Relaxed surfaces of CaMn4O8 (P21/c)

Miller indices refer to the conventional cell with roughly a = 5.7 Å, b = 10.8 Å, c = 8.9 Å, beta = 90.3°. A slab's termination, or an adsorbate's site, needn't be the most stable one. Unless it was free, the lattice is the bulk crystal's, which may come from another functional.

A (010) slab with H2O added as an adsorbate (8 Ca, 2 H, 32 Mn and 65 O atoms), relaxed in r2SCAN with the first 30 atoms held:
107
Lattice="-5.5787 8.8102 0 -5.6281 -8.8102 0 0 0 25.1013" pbc="T T F"
O -9.094 -0.194 6.414
O -6.316 -0.189 6.396
O -3.491 -0.193 6.414
O -0.713 -0.19 6.396
Ca -6.371 -6.727 6.674
Ca -6.345 2.083 6.675
O -7.682 -4.936 6.798
O -7.657 3.874 6.797
O -7.75 -2.456 6.953
O -4.882 -2.462 7.023
O -2.146 -2.456 6.953
O -4.858 6.348 7.023
O -4.962 -4.993 7.068
Mn -3.503 -3.762 7.09
Mn -6.333 -3.679 7.135
O -4.937 3.819 7.063
Mn -3.478 5.048 7.09
Mn -6.308 5.13 7.134
Mn -10.489 -0.665 7.453
Mn -7.724 -0.699 7.485
Mn -4.886 -0.665 7.453
Mn -2.121 -0.7 7.485
O -4.96 -7.705 8.376
O -7.677 1.079 8.367
O -4.935 1.104 8.377
O -2.074 1.079 8.366
O -9.127 -0.979 8.803
O -6.282 -0.997 8.812
O -3.524 -0.979 8.803
O -0.679 -0.998 8.812
O -6.303 -3.957 9.277
O -3.524 -3.967 9.256
O -3.499 4.841 9.254
O -6.279 4.852 9.273
Mn -4.92 -5.207 9.496
Mn -4.895 3.601 9.494
Mn -9.092 0.726 9.624
Mn -3.49 0.726 9.624
Mn -6.316 0.687 9.653
Mn -0.712 0.687 9.652
Mn -7.726 -4.998 9.984
Mn -7.702 3.813 9.984
O -6.305 -6.301 10.259
Ca -4.896 -2.263 10.285
O -9.123 2.511 10.259
O -6.281 2.509 10.257
O -3.519 2.511 10.257
Ca -4.87 6.543 10.275
O -10.49 0.23 10.779
O -4.885 0.231 10.774
O -7.723 0.251 10.758
O -2.118 0.252 10.758
O -4.897 -4.171 11.83
O -7.731 -4.149 11.847
O -4.876 4.637 11.826
O -7.711 4.662 11.846
Ca -4.907 -6.675 12.322
O -9.134 -1.897 12.345
Ca -4.884 2.142 12.314
O -6.27 6.911 12.342
O -6.291 -1.896 12.355
O -3.536 -1.894 12.36
Mn -7.715 -0.595 12.62
Mn -2.112 -0.594 12.614
Mn -6.304 5.094 12.949
Mn -6.327 -3.712 12.961
Mn -3.504 -3.68 12.985
Mn -3.473 5.13 12.98
Mn -10.512 -0.806 13.103
Mn -4.912 -0.798 13.125
O -9.119 0.434 13.347
O -0.69 0.437 13.339
O -6.297 0.465 13.299
O -3.504 0.45 13.327
O -6.293 -5.411 13.786
O -3.532 -5.391 13.799
O -6.275 3.407 13.792
O -3.514 3.423 13.795
O -7.689 -3.335 14.244
O -4.947 -3.318 14.24
O -7.664 5.479 14.247
O -4.921 5.508 14.227
Mn -7.735 -5.109 15.113
Mn -4.911 -5.092 15.135
Mn -7.702 3.698 15.113
Mn -4.869 3.735 15.145
O -4.944 -0.578 15.429
Mn -6.32 0.724 15.431
O -10.55 -0.595 15.544
Mn -9.087 0.633 15.509
Mn -3.486 0.649 15.475
Mn -0.72 0.707 15.482
O -4.9 -6.886 15.57
O -7.733 1.943 15.638
O -4.868 1.941 15.568
O -2.13 1.939 15.638
O -2.084 -0.553 15.84
O -7.659 -0.535 15.785
Ca -6.296 6.479 15.933
Ca -6.323 -2.328 16.059
O -6.328 -4.629 16.201
O -3.507 -4.639 16.203
O -6.302 4.207 16.207
O -3.477 4.202 16.187
H -3.845 -1.782 17.139
H -3.984 -3.325 17.176
O -4.396 -2.488 17.508

A (010) slab with H2O added as an adsorbate (8 Ca, 2 H, 32 Mn and 65 O atoms), relaxed in r2SCAN with the first 30 atoms held:
107
Lattice="-5.5787 8.8102 0 -5.6281 -8.8102 0 0 0 25.1013" pbc="T T F"
O -9.094 -0.194 6.414
O -6.316 -0.189 6.396
O -3.491 -0.193 6.414
O -0.713 -0.19 6.396
Ca -6.371 -6.727 6.674
Ca -6.345 2.083 6.675
O -7.682 -4.936 6.798
O -7.657 3.874 6.797
O -7.75 -2.456 6.953
O -4.882 -2.462 7.023
O -2.146 -2.456 6.953
O -4.858 6.348 7.023
O -4.962 -4.993 7.068
Mn -3.503 -3.762 7.09
Mn -6.333 -3.679 7.135
O -4.937 3.819 7.063
Mn -3.478 5.048 7.09
Mn -6.308 5.13 7.134
Mn -10.489 -0.665 7.453
Mn -7.724 -0.699 7.485
Mn -4.886 -0.665 7.453
Mn -2.121 -0.7 7.485
O -4.96 -7.705 8.376
O -7.677 1.079 8.367
O -4.935 1.104 8.377
O -2.074 1.079 8.366
O -9.127 -0.979 8.803
O -6.282 -0.997 8.812
O -3.524 -0.979 8.803
O -0.679 -0.998 8.812
O -6.303 -3.957 9.276
O -3.524 -3.967 9.256
O -3.499 4.841 9.254
O -6.279 4.851 9.273
Mn -4.92 -5.208 9.495
Mn -4.895 3.601 9.494
Mn -9.092 0.726 9.624
Mn -3.489 0.726 9.624
Mn -6.316 0.687 9.653
Mn -0.712 0.687 9.652
Mn -7.726 -4.998 9.984
Mn -7.702 3.813 9.983
O -6.305 -6.301 10.258
Ca -4.896 -2.263 10.284
O -9.122 2.511 10.258
O -6.281 2.509 10.257
O -3.519 2.511 10.257
Ca -4.87 6.543 10.275
O -10.49 0.23 10.779
O -4.885 0.231 10.774
O -7.723 0.252 10.758
O -2.118 0.252 10.758
O -4.897 -4.171 11.83
O -7.73 -4.149 11.846
O -4.876 4.637 11.825
O -7.711 4.662 11.845
Ca -4.906 -6.674 12.321
O -9.133 -1.896 12.344
Ca -4.884 2.14 12.315
O -6.27 6.911 12.343
O -6.291 -1.896 12.355
O -3.536 -1.895 12.36
Mn -7.714 -0.594 12.619
Mn -2.112 -0.595 12.616
Mn -6.304 5.094 12.948
Mn -6.327 -3.713 12.96
Mn -3.504 -3.681 12.985
Mn -3.473 5.131 12.979
Mn -10.512 -0.805 13.102
Mn -4.912 -0.801 13.126
O -9.118 0.435 13.345
O -3.505 0.447 13.33
O -0.689 0.439 13.335
O -6.296 0.462 13.303
O -6.292 -5.411 13.786
O -3.532 -5.391 13.798
O -6.274 3.406 13.79
O -3.514 3.423 13.794
O -7.689 -3.335 14.243
O -4.945 -3.317 14.241
O -7.664 5.478 14.246
O -4.921 5.507 14.226
Mn -7.736 -5.109 15.112
Mn -4.91 -5.091 15.135
Mn -7.701 3.696 15.11
Mn -4.869 3.735 15.145
O -4.944 -0.581 15.446
Mn -6.32 0.723 15.435
O -10.55 -0.595 15.539
Mn -9.088 0.634 15.507
Mn -3.486 0.649 15.478
Mn -0.72 0.708 15.476
O -4.9 -6.886 15.569
O -7.733 1.942 15.638
O -4.868 1.94 15.569
O -2.13 1.939 15.638
O -2.082 -0.554 15.829
O -7.661 -0.535 15.785
Ca -6.298 6.479 15.933
Ca -6.332 -2.331 16.055
O -6.328 -4.63 16.2
O -3.503 -4.639 16.201
O -6.303 4.207 16.205
O -3.478 4.204 16.185
H -3.897 -1.786 17.076
H -3.984 -3.33 17.166
O -4.41 -2.496 17.485

A (010) slab with NH3 added as an adsorbate (8 Ca, 3 H, 32 Mn, 1 N and 64 O atoms), relaxed in r2SCAN with the first 30 atoms held:
108
Lattice="-5.5787 8.8102 0 -5.6281 -8.8102 0 0 0 25.1013" pbc="T T F"
O -9.094 -0.194 6.414
O -6.316 -0.189 6.396
O -3.491 -0.193 6.414
O -0.713 -0.19 6.396
Ca -6.371 -6.727 6.674
Ca -6.345 2.083 6.675
O -7.682 -4.936 6.798
O -7.657 3.874 6.797
O -7.75 -2.456 6.953
O -4.882 -2.462 7.023
O -2.146 -2.456 6.953
O -4.858 6.348 7.023
O -4.962 -4.993 7.068
Mn -3.503 -3.762 7.09
Mn -6.333 -3.679 7.135
O -4.937 3.819 7.063
Mn -3.478 5.048 7.09
Mn -6.308 5.13 7.134
Mn -10.489 -0.665 7.453
Mn -7.724 -0.699 7.485
Mn -4.886 -0.665 7.453
Mn -2.121 -0.7 7.485
O -4.96 -7.705 8.376
O -7.677 1.079 8.367
O -4.935 1.104 8.377
O -2.074 1.079 8.366
O -9.127 -0.979 8.803
O -6.282 -0.997 8.812
O -3.524 -0.979 8.803
O -0.679 -0.998 8.812
O -6.303 -3.958 9.276
O -3.524 -3.968 9.256
O -3.499 4.841 9.256
O -6.278 4.851 9.274
Mn -4.92 -5.209 9.491
Mn -4.895 3.601 9.496
Mn -9.092 0.726 9.624
Mn -3.49 0.726 9.624
Mn -6.316 0.686 9.653
Mn -0.712 0.687 9.652
Mn -7.726 -4.999 9.983
Mn -7.702 3.811 9.982
O -6.304 -6.301 10.257
Ca -4.896 -2.263 10.279
O -9.123 2.511 10.257
O -6.28 2.509 10.257
O -3.518 2.51 10.258
Ca -4.871 6.545 10.272
O -10.489 0.232 10.78
O -4.885 0.233 10.778
O -7.723 0.253 10.758
O -2.118 0.253 10.758
O -4.897 -4.167 11.826
O -7.732 -4.149 11.844
O -4.875 4.64 11.82
O -7.71 4.66 11.843
Ca -4.905 -6.662 12.317
O -9.133 -1.893 12.344
Ca -4.883 2.148 12.317
O -6.269 6.916 12.343
O -6.291 -1.893 12.354
O -3.536 -1.891 12.355
Mn -7.713 -0.592 12.621
Mn -2.113 -0.591 12.618
Mn -6.302 5.094 12.946
Mn -6.327 -3.712 12.957
Mn -3.503 -3.678 12.98
Mn -3.474 5.132 12.977
Mn -10.51 -0.798 13.096
Mn -4.91 -0.799 13.124
O -9.117 0.444 13.34
O -3.508 0.447 13.338
O -6.293 0.464 13.308
O -0.686 0.45 13.321
O -6.291 -5.406 13.79
O -3.532 -5.384 13.805
O -6.271 3.41 13.795
O -3.512 3.426 13.798
O -7.691 -3.331 14.236
O -4.945 -3.308 14.231
O -7.664 5.484 14.236
O -4.921 5.509 14.223
Mn -7.734 -5.102 15.115
Mn -4.905 -5.073 15.143
Mn -7.705 3.709 15.12
Mn -4.869 3.741 15.149
Mn -6.316 0.728 15.439
O -10.545 -0.585 15.526
O -4.941 -0.578 15.47
Mn -9.085 0.646 15.5
Mn -3.484 0.646 15.494
Mn -0.713 0.725 15.458
O -4.892 -6.87 15.58
O -4.865 1.945 15.581
O -2.129 1.947 15.644
O -7.73 1.954 15.653
O -7.663 -0.526 15.784
O -2.062 -0.535 15.808
Ca -6.315 6.489 15.892
Ca -6.324 -2.316 16.006
O -6.33 -4.623 16.209
O -3.505 -4.603 16.202
O -6.301 4.221 16.213
O -3.478 4.213 16.191
H -4.309 -3.416 17.638
N -4.983 -2.778 18.075
H -4.457 -2.039 18.528
H -5.435 -3.316 18.809

A (010) slab with NH3 added as an adsorbate (8 Ca, 3 H, 32 Mn, 1 N and 64 O atoms), relaxed in r2SCAN with the first 30 atoms held:
108
Lattice="-5.5787 8.8102 0 -5.6281 -8.8102 0 0 0 25.1013" pbc="T T F"
O -9.094 -0.194 6.414
O -6.316 -0.189 6.396
O -3.491 -0.193 6.414
O -0.713 -0.19 6.396
Ca -6.371 -6.727 6.674
Ca -6.345 2.083 6.675
O -7.682 -4.936 6.798
O -7.657 3.874 6.797
O -7.75 -2.456 6.953
O -4.882 -2.462 7.023
O -2.146 -2.456 6.953
O -4.858 6.348 7.023
O -4.962 -4.993 7.068
Mn -3.503 -3.762 7.09
Mn -6.333 -3.679 7.135
O -4.937 3.819 7.063
Mn -3.478 5.048 7.09
Mn -6.308 5.13 7.134
Mn -10.489 -0.665 7.453
Mn -7.724 -0.699 7.485
Mn -4.886 -0.665 7.453
Mn -2.121 -0.7 7.485
O -4.96 -7.705 8.376
O -7.677 1.079 8.367
O -4.935 1.104 8.377
O -2.074 1.079 8.366
O -9.127 -0.979 8.803
O -6.282 -0.997 8.812
O -3.524 -0.979 8.803
O -0.679 -0.998 8.812
O -6.303 -3.957 9.276
O -3.524 -3.967 9.256
O -3.499 4.841 9.254
O -6.279 4.851 9.273
Mn -4.921 -5.207 9.494
Mn -4.896 3.601 9.496
Mn -9.092 0.726 9.624
Mn -3.49 0.726 9.624
Mn -6.316 0.687 9.653
Mn -0.713 0.687 9.652
Mn -7.726 -4.998 9.983
Mn -7.703 3.812 9.982
O -6.305 -6.301 10.258
Ca -4.896 -2.263 10.284
O -9.123 2.511 10.258
O -6.281 2.509 10.257
O -3.519 2.511 10.258
Ca -4.871 6.543 10.274
O -10.489 0.23 10.779
O -4.885 0.231 10.775
O -7.723 0.252 10.758
O -2.118 0.252 10.758
O -7.733 -4.152 11.846
O -4.898 -4.172 11.829
O -4.876 4.635 11.823
O -7.712 4.659 11.844
Ca -4.906 -6.669 12.321
O -9.133 -1.897 12.343
Ca -4.886 2.138 12.319
O -6.27 6.912 12.343
O -6.291 -1.896 12.355
O -3.536 -1.894 12.358
Mn -7.714 -0.594 12.62
Mn -2.113 -0.593 12.617
Mn -6.305 5.091 12.947
Mn -6.329 -3.714 12.958
Mn -3.504 -3.68 12.982
Mn -3.475 5.129 12.979
Mn -10.511 -0.801 13.095
Mn -4.911 -0.804 13.132
O -9.117 0.438 13.344
O -3.507 0.445 13.337
O -0.687 0.444 13.329
O -6.295 0.459 13.31
O -6.293 -5.409 13.789
O -3.533 -5.387 13.804
O -6.275 3.406 13.796
O -3.517 3.422 13.798
O -7.692 -3.335 14.24
O -4.948 -3.31 14.234
O -7.665 5.482 14.239
O -4.922 5.506 14.225
Mn -7.737 -5.109 15.114
Mn -4.907 -5.078 15.143
Mn -7.708 3.706 15.12
Mn -4.872 3.736 15.149
Mn -6.32 0.725 15.443
O -10.548 -0.588 15.539
O -4.945 -0.585 15.464
Mn -9.089 0.642 15.506
Mn -3.487 0.642 15.493
Mn -0.715 0.72 15.467
O -4.895 -6.873 15.583
O -4.868 1.94 15.583
O -2.133 1.942 15.646
O -7.733 1.951 15.652
O -7.666 -0.527 15.791
O -2.067 -0.538 15.815
Ca -6.315 6.487 15.905
Ca -6.333 -2.32 16.021
O -6.333 -4.627 16.204
O -3.507 -4.603 16.2
O -6.304 4.217 16.212
O -3.479 4.206 16.19
H -4.277 -3.373 17.606
N -4.928 -2.718 18.049
H -4.381 -1.959 18.436
H -5.342 -3.22 18.826

A (010) slab (8 Ca, 32 Mn and 64 O atoms), relaxed in r2SCAN with the first 30 atoms held:
104
Lattice="-5.5787 8.8102 0 -5.6281 -8.8102 0 0 0 25.1013" pbc="T T F"
O -9.094 -0.194 6.414
O -6.316 -0.189 6.396
O -3.491 -0.193 6.414
O -0.713 -0.19 6.396
Ca -6.371 -6.727 6.674
Ca -6.345 2.083 6.675
O -7.682 -4.936 6.798
O -7.657 3.874 6.797
O -7.75 -2.456 6.953
O -4.882 -2.462 7.023
O -2.146 -2.456 6.953
O -4.858 6.348 7.023
O -4.962 -4.993 7.068
Mn -3.503 -3.762 7.09
Mn -6.333 -3.679 7.135
O -4.937 3.819 7.063
Mn -3.478 5.048 7.09
Mn -6.308 5.13 7.134
Mn -10.489 -0.665 7.453
Mn -7.724 -0.699 7.485
Mn -4.886 -0.665 7.453
Mn -2.121 -0.7 7.485
O -4.96 -7.705 8.376
O -7.677 1.079 8.367
O -4.935 1.104 8.377
O -2.074 1.079 8.366
O -9.127 -0.979 8.803
O -6.282 -0.997 8.812
O -3.524 -0.979 8.803
O -0.679 -0.998 8.812
O -6.304 -3.959 9.273
O -3.524 -3.969 9.254
O -3.5 4.84 9.253
O -6.278 4.85 9.273
Mn -4.921 -5.209 9.494
Mn -4.896 3.602 9.498
Mn -9.093 0.726 9.625
Mn -3.489 0.726 9.625
Mn -6.316 0.687 9.653
Mn -0.712 0.687 9.653
Mn -7.727 -5 9.98
Mn -7.702 3.81 9.98
O -6.305 -6.302 10.257
Ca -4.896 -2.266 10.275
O -9.123 2.511 10.257
O -6.281 2.508 10.259
O -3.519 2.51 10.259
Ca -4.871 6.545 10.275
O -10.489 0.231 10.778
O -4.886 0.23 10.777
O -7.722 0.254 10.76
O -2.119 0.253 10.759
O -7.734 -4.153 11.84
O -4.898 -4.175 11.821
O -4.873 4.635 11.821
O -7.71 4.658 11.84
Ca -4.908 -6.672 12.324
O -9.135 -1.896 12.342
O -6.293 -1.897 12.342
O -3.532 -1.896 12.342
Ca -4.883 2.137 12.325
O -6.268 6.912 12.342
Mn -7.715 -0.595 12.619
Mn -2.111 -0.595 12.619
Mn -6.328 -3.719 12.947
Mn -6.303 5.091 12.946
Mn -3.502 -3.68 12.975
Mn -3.477 5.13 12.975
Mn -10.512 -0.804 13.105
Mn -4.909 -0.805 13.106
O -9.115 0.436 13.345
O -6.291 0.446 13.326
O -3.512 0.435 13.346
O -0.688 0.446 13.325
O -6.294 -5.404 13.788
O -3.536 -5.386 13.797
O -6.27 3.406 13.788
O -3.511 3.425 13.796
O -7.69 -3.329 14.233
O -4.947 -3.302 14.223
O -7.665 5.481 14.233
O -4.922 5.508 14.223
Mn -7.736 -5.106 15.115
Mn -4.898 -5.072 15.146
Mn -7.712 3.704 15.115
Mn -4.874 3.738 15.146
O -10.553 -0.59 15.529
O -4.95 -0.588 15.534
Mn -9.094 0.641 15.508
Mn -3.49 0.641 15.509
Mn -6.32 0.724 15.462
Mn -0.716 0.724 15.462
O -4.894 -6.869 15.579
O -7.737 1.946 15.646
O -4.87 1.941 15.578
O -2.133 1.947 15.646
O -7.669 -0.535 15.795
O -2.066 -0.534 15.798
Ca -6.357 -2.324 15.929
Ca -6.334 6.485 15.928
O -6.328 -4.597 16.204
O -3.503 -4.6 16.185
O -6.304 4.213 16.204
O -3.479 4.21 16.185
